Relaxed structures: Cmc21 Sr2Nb2O7(010) on Pm-3m BaSnO3(110)

1 cell of Sr2Nb2O7(010) on 1 of BaSnO3(110), with [100] along [001]; the film is strained by +4.1% and +2.1% in the plane and −1.8% along its normal. The learned potential PET-MAD placed the film on the substrate, for up to three pairs of terminations. DFT then relaxed up to 6 Å on each side of the interface, with the rest of the substrate held and the rest of the film rigid, and the same atoms of each slab alone.

The interface (7 Ba, 8 Nb, 49 O, 7 Sn and 8 Sr atoms), relaxed in r2SCAN+rVV10:
79
Lattice="4.1233 0 0 0 5.8312 0 0 0 60.48" pbc="T T F"
O 2.063 4.471 7.273
Ba 0.001 5.684 8.281
O 0.001 2.621 8.425
Sn 2.063 2.974 8.522
O 2.062 1.304 9.72
O 2.058 4.23 10.093
O 4.123 0.017 11.352
Ba 4.121 2.889 11.403
Sn 2.061 5.826 11.356
O 2.062 1.458 12.825
O 2.062 4.373 12.825
Ba 0 0 14.283
O 0 2.916 14.283
Sn 2.062 2.916 14.283
O 2.062 1.458 15.74
O 2.062 4.373 15.74
O 0 0 17.198
Sn 2.062 0 17.198
Ba 0 2.916 17.198
O 2.062 1.458 18.656
O 2.062 4.373 18.656
Ba 0 0 20.114
O 0 2.916 20.114
Sn 2.062 2.916 20.114
O 2.062 1.458 21.572
O 2.062 4.373 21.572
O 0 0.021 23.01
Ba 4.122 2.896 22.988
Sn 2.061 5.826 23.041
O 2.061 4.25 24.315
O 2.061 1.283 24.68
Sn 2.061 2.953 25.837
O 4.123 2.69 25.878
Ba 4.122 5.718 26.18
O 2.059 4.367 27.172
O 0.022 0.189 28.842
O 4.086 3.017 29.355
Sr 2.02 4.524 29.547
Nb 4.024 1.442 30.194
O 2.084 1.23 30.519
O 0.022 5.213 31.53
O 0.034 2.305 32.107
Nb 4.049 4.085 32.974
Sr 2.03 1.195 33.121
O 2.114 3.961 33.174
O 0.058 5.535 34.277
O 0.055 2.627 34.729
O 2.114 1.049 35.81
Sr 2.05 4.15 35.861
Nb 4.072 1.198 36.036
O 0.036 5.222 36.907
O 0.007 2.309 37.477
O 2.092 4.096 38.479
Nb 4.029 4.305 38.76
O 4.109 5.815 39.764
Sr 2.054 1.623 39.881
O 0.015 3.066 40.142
O 2.077 0.149 41.942
Sr 4.119 4.537 42.201
O 2.051 2.901 42.323
Nb 1.974 1.388 43.323
O 0.033 1.18 43.605
O 2.079 5.235 44.612
O 2.095 2.31 45.178
Nb 2.024 4.118 46.047
Sr 4.113 1.235 46.218
O 0.048 3.963 46.272
O 2.119 5.535 47.364
O 2.117 2.627 47.816
O 0.051 1.044 48.915
Sr 4.095 4.125 48.986
Nb 1.991 1.175 49.116
O 2.089 5.225 49.996
O 2.088 2.287 50.563
O 0.017 4.204 51.592
Nb 1.963 4.431 51.942
Sr 4.078 1.736 52.506
O 2.02 0.178 52.809
O 2.072 3.089 53.172

The strained slab of Cmc21 Sr2Nb2O7(010) alone (8 Nb, 28 O and 8 Sr atoms), relaxed in r2SCAN+rVV10:
44
Lattice="4.1233 0 0 0 5.8312 0 0 0 38.4" pbc="T T F"
O 0.015 0.115 7.074
O 4.089 3.017 7.444
Sr 2.024 4.582 7.722
Nb 4.037 1.442 8.317
O 2.082 1.22 8.663
O 0.033 5.18 9.694
O 0.033 2.28 10.247
Nb 4.053 4.048 11.135
Sr 2.03 1.164 11.264
O 2.114 3.925 11.329
O 0.06 5.501 12.432
O 0.057 2.593 12.884
O 2.116 1.015 13.965
Sr 2.051 4.116 14.016
Nb 4.074 1.164 14.191
O 0.037 5.189 15.062
O 0.009 2.275 15.632
O 2.094 4.062 16.633
Nb 4.031 4.271 16.915
O 4.111 5.781 17.918
Sr 2.056 1.589 18.036
O 0.017 3.032 18.297
O 2.079 0.115 20.096
Sr 4.121 4.503 20.356
O 2.053 2.867 20.477
Nb 1.976 1.355 21.478
O 0.035 1.146 21.76
O 2.081 5.201 22.767
O 2.097 2.276 23.332
Nb 2.026 4.085 24.201
Sr 4.115 1.202 24.373
O 0.05 3.929 24.427
O 2.121 5.501 25.518
O 2.119 2.593 25.971
O 0.053 1.01 27.07
Sr 4.096 4.092 27.14
Nb 1.993 1.141 27.271
O 2.091 5.191 28.151
O 2.09 2.253 28.718
O 0.019 4.17 29.746
Nb 1.965 4.397 30.096
Sr 4.08 1.702 30.66
O 2.022 0.144 30.964
O 2.074 3.055 31.326
